Relaxed structures from a DFT study of CH3CC adsorbed on Si-terminated PtSi(011) (axes b < a < c)

They can include metastable forms and reference structures, such as a clean host or a free molecule. Learned potentials proposed many of the starting structures, and made any amorphous part.

A slab (C3H3Pt48Si48), relaxed in rev-vdW-DF2 with the first 48 atoms held:
102
Lattice="13.2958 0 0 -5.9615 11.8844 0 0 0 25" pbc="T T F"
Si 6.135 1.099 6
Si 12.101 1.52 6
Si 1.321 4.07 6
Si 7.286 4.491 6
Si -3.494 7.041 6
Si 2.472 7.462 6
Si 4.988 10.012 6
Si -2.342 10.433 6
Pt 3.877 0.831 6.859
Pt 8.06 2.352 6.859
Pt -0.938 3.802 6.859
Pt 3.245 5.323 6.859
Pt 7.544 6.773 6.859
Pt -1.569 8.294 6.859
Pt 2.729 9.744 6.859
Pt 6.912 11.265 6.859
Pt 10.164 0.376 7.21
Pt 1.167 1.826 7.21
Pt 5.35 3.347 7.21
Pt 9.648 4.797 7.21
Pt 0.535 6.318 7.21
Pt 4.834 7.768 7.21
Pt -4.279 9.289 7.21
Pt 0.019 10.739 7.21
Si 7.906 0.108 8.069
Si 10.422 2.658 8.069
Si 3.091 3.079 8.069
Si 5.607 5.629 8.069
Si -1.723 6.051 8.069
Si 0.793 8.601 8.069
Si 6.758 9.022 8.069
Si -4.021 11.572 8.069
Si 4.608 0.151 9.099
Si 7.124 2.701 9.099
Si -0.206 3.122 9.099
Si 2.31 5.672 9.099
Si 8.275 6.093 9.099
Si -2.505 8.643 9.099
Si 3.461 9.065 9.099
Si 5.977 11.615 9.099
Pt 0.567 0.984 9.958
Pt 4.866 2.433 9.958
Pt 9.049 3.955 9.958
Pt 0.051 5.405 9.958
Pt 4.234 6.926 9.958
Pt 8.533 8.376 9.958
Pt -0.58 9.897 9.958
Pt 3.719 11.347 9.958
Pt 6.955 0.471 10.26
Pt 11.178 1.969 10.264
Pt 2.129 3.449 10.272
Pt 6.362 4.941 10.263
Pt -2.673 6.414 10.268
Pt 1.548 7.91 10.264
Pt 5.806 9.387 10.264
Pt -3.269 10.878 10.26
Si 2.838 1.299 11.092
Si 8.947 1.638 11.122
Si -1.966 4.269 11.121
Si 4.123 4.624 11.111
Si 6.514 7.245 11.121
Si -0.681 7.578 11.119
Si 1.699 10.213 11.119
Si 7.796 10.553 11.122
Si -0.419 1.217 12.294
Si 5.548 1.636 12.29
Si 8.053 4.193 12.286
Si 0.741 4.599 12.286
Si 3.244 7.174 12.286
Si 9.207 7.577 12.289
Si -1.57 10.124 12.28
Si 4.391 10.561 12.291
Pt 10.546 0.985 13.046
Pt 5.714 3.949 13.031
Pt 10.04 5.391 13.046
Pt 0.919 6.911 13.042
Pt -3.897 9.885 13.034
Pt 1.56 2.411 13.101
Pt 5.221 8.377 13.051
Pt 0.4 11.339 13.051
Pt 3.575 0.423 13.161
Pt 7.844 1.9 13.205
Pt -1.212 3.396 13.198
Pt 3.036 4.89 13.215
Pt 7.248 6.36 13.196
Pt -1.783 7.833 13.201
Pt 2.431 9.339 13.197
Pt 6.695 10.808 13.206
Si 1.301 0.156 14.149
Si 3.817 2.733 14.108
Si 9.793 3.142 14.156
Si -0.983 5.683 14.168
Si 4.969 6.119 14.152
Si 7.491 8.654 14.171
Si 0.155 9.074 14.161
Si 2.672 11.629 14.169
C 4.195 2.442 15.84
C 4.493 2.194 17
H 5.534 1.028 18.409
C 4.857 1.896 18.367
H 5.372 2.751 18.833
H 3.967 1.663 18.972

A slab (C3H3Pt48Si48), relaxed in rev-vdW-DF2 with the first 48 atoms held:
102
Lattice="13.2958 0 0 -5.9615 11.8844 0 0 0 25" pbc="T T F"
Si 6.135 1.099 6
Si 12.101 1.52 6
Si 1.321 4.07 6
Si 7.286 4.491 6
Si -3.494 7.041 6
Si 2.472 7.462 6
Si 4.988 10.012 6
Si -2.342 10.433 6
Pt 3.877 0.831 6.859
Pt 8.06 2.352 6.859
Pt -0.938 3.802 6.859
Pt 3.245 5.323 6.859
Pt 7.544 6.773 6.859
Pt -1.569 8.294 6.859
Pt 2.729 9.744 6.859
Pt 6.912 11.265 6.859
Pt 10.164 0.376 7.21
Pt 1.167 1.826 7.21
Pt 5.35 3.347 7.21
Pt 9.648 4.797 7.21
Pt 0.535 6.318 7.21
Pt 4.834 7.768 7.21
Pt -4.279 9.289 7.21
Pt 0.019 10.739 7.21
Si 7.906 0.108 8.069
Si 10.422 2.658 8.069
Si 3.091 3.079 8.069
Si 5.607 5.629 8.069
Si -1.723 6.051 8.069
Si 0.793 8.601 8.069
Si 6.758 9.022 8.069
Si -4.021 11.572 8.069
Si 4.608 0.151 9.099
Si 7.124 2.701 9.099
Si -0.206 3.122 9.099
Si 2.31 5.672 9.099
Si 8.275 6.093 9.099
Si -2.505 8.643 9.099
Si 3.461 9.065 9.099
Si 5.977 11.615 9.099
Pt 0.567 0.984 9.958
Pt 4.866 2.433 9.958
Pt 9.049 3.955 9.958
Pt 0.051 5.405 9.958
Pt 4.234 6.926 9.958
Pt 8.533 8.376 9.958
Pt -0.58 9.897 9.958
Pt 3.719 11.347 9.958
Pt 6.955 0.471 10.268
Pt 11.176 1.968 10.264
Pt 2.139 3.444 10.264
Pt 6.36 4.936 10.261
Pt -2.673 6.413 10.26
Pt 1.549 7.911 10.264
Pt 5.796 9.391 10.271
Pt -3.266 10.884 10.263
Si 2.847 1.303 11.122
Si 8.947 1.636 11.119
Si -1.969 4.271 11.119
Si 4.128 4.611 11.122
Si 6.505 7.241 11.092
Si -0.682 7.58 11.122
Si 1.702 10.211 11.121
Si 7.79 10.566 11.111
Si -0.423 1.232 12.286
Si 5.54 1.635 12.289
Si 8.058 4.182 12.281
Si 0.723 4.619 12.291
Si 3.248 7.159 12.294
Si 9.215 7.578 12.29
Si -1.576 10.135 12.286
Si 4.408 10.542 12.286
Pt 10.548 0.969 13.042
Pt 5.732 3.943 13.034
Pt 0.918 6.927 13.046
Pt -3.914 9.891 13.031
Pt 0.411 11.333 13.046
Pt 1.553 2.434 13.051
Pt 10.029 5.396 13.051
Pt 5.227 8.353 13.101
Pt 3.581 0.418 13.196
Pt 7.845 1.891 13.201
Pt -1.236 3.397 13.197
Pt 3.028 4.866 13.206
Pt 7.242 6.366 13.162
Pt -1.785 7.843 13.205
Pt 2.454 9.338 13.198
Pt 6.703 10.832 13.214
Si 4.968 6.098 14.15
Si 7.484 8.676 14.108
Si 1.301 0.176 14.152
Si 3.824 2.712 14.171
Si 9.784 3.131 14.161
Si -0.995 5.687 14.168
Si 0.164 9.084 14.156
Si 2.684 11.626 14.168
C 7.858 8.395 15.843
C 8.151 8.166 17.007
C 8.509 7.895 18.382
H -3.693 7.837 18.496
H 8.081 6.938 18.719
H 8.14 8.687 19.05

A slab (C3H3Pt48Si48), relaxed in rev-vdW-DF2 with the first 48 atoms held:
102
Lattice="13.2958 0 0 -5.9615 11.8844 0 0 0 25" pbc="T T F"
Si 6.135 1.099 6
Si 12.101 1.52 6
Si 1.321 4.07 6
Si 7.286 4.491 6
Si -3.494 7.041 6
Si 2.472 7.462 6
Si 4.988 10.012 6
Si -2.342 10.433 6
Pt 3.877 0.831 6.859
Pt 8.06 2.352 6.859
Pt -0.938 3.802 6.859
Pt 3.245 5.323 6.859
Pt 7.544 6.773 6.859
Pt -1.569 8.294 6.859
Pt 2.729 9.744 6.859
Pt 6.912 11.265 6.859
Pt 10.164 0.376 7.21
Pt 1.167 1.826 7.21
Pt 5.35 3.347 7.21
Pt 9.648 4.797 7.21
Pt 0.535 6.318 7.21
Pt 4.834 7.768 7.21
Pt -4.279 9.289 7.21
Pt 0.019 10.739 7.21
Si 7.906 0.108 8.069
Si 10.422 2.658 8.069
Si 3.091 3.079 8.069
Si 5.607 5.629 8.069
Si -1.723 6.051 8.069
Si 0.793 8.601 8.069
Si 6.758 9.022 8.069
Si -4.021 11.572 8.069
Si 4.608 0.151 9.099
Si 7.124 2.701 9.099
Si -0.206 3.122 9.099
Si 2.31 5.672 9.099
Si 8.275 6.093 9.099
Si -2.505 8.643 9.099
Si 3.461 9.065 9.099
Si 5.977 11.615 9.099
Pt 0.567 0.984 9.958
Pt 4.866 2.433 9.958
Pt 9.049 3.955 9.958
Pt 0.051 5.405 9.958
Pt 4.234 6.926 9.958
Pt 8.533 8.376 9.958
Pt -0.58 9.897 9.958
Pt 3.719 11.347 9.958
Pt 6.955 0.471 10.26
Pt 11.178 1.969 10.264
Pt 2.129 3.449 10.272
Pt 6.362 4.941 10.263
Pt -2.673 6.414 10.268
Pt 1.548 7.91 10.264
Pt 5.806 9.387 10.264
Pt -3.269 10.878 10.26
Si 2.838 1.299 11.092
Si 8.947 1.638 11.122
Si -1.966 4.269 11.121
Si 4.123 4.624 11.111
Si 6.514 7.245 11.122
Si -0.681 7.578 11.119
Si 1.699 10.213 11.119
Si 7.796 10.554 11.122
Si -0.419 1.217 12.294
Si 5.548 1.636 12.291
Si 8.053 4.193 12.286
Si 0.741 4.599 12.286
Si 3.244 7.174 12.286
Si 9.207 7.577 12.289
Si -1.57 10.124 12.281
Si 4.39 10.561 12.291
Pt 10.546 0.985 13.046
Pt 5.714 3.949 13.031
Pt 10.04 5.391 13.046
Pt 0.919 6.911 13.042
Pt -3.897 9.885 13.034
Pt 1.559 2.411 13.101
Pt 5.22 8.377 13.051
Pt 0.4 11.339 13.051
Pt 3.575 0.424 13.162
Pt 7.844 1.901 13.205
Pt -1.213 3.396 13.198
Pt 3.036 4.89 13.215
Pt 7.248 6.361 13.196
Pt -1.783 7.834 13.201
Pt 2.431 9.339 13.197
Pt 6.695 10.808 13.206
Si 1.301 0.156 14.15
Si 3.816 2.734 14.109
Si 9.793 3.142 14.156
Si -0.983 5.684 14.168
Si 4.969 6.119 14.152
Si 7.491 8.654 14.171
Si 0.155 9.074 14.161
Si 2.672 11.629 14.169
C 4.191 2.45 15.843
C 4.485 2.214 17.006
C 4.844 1.934 18.379
H 5.93 1.781 18.474
H 4.339 1.024 18.74
H 4.559 2.767 19.04
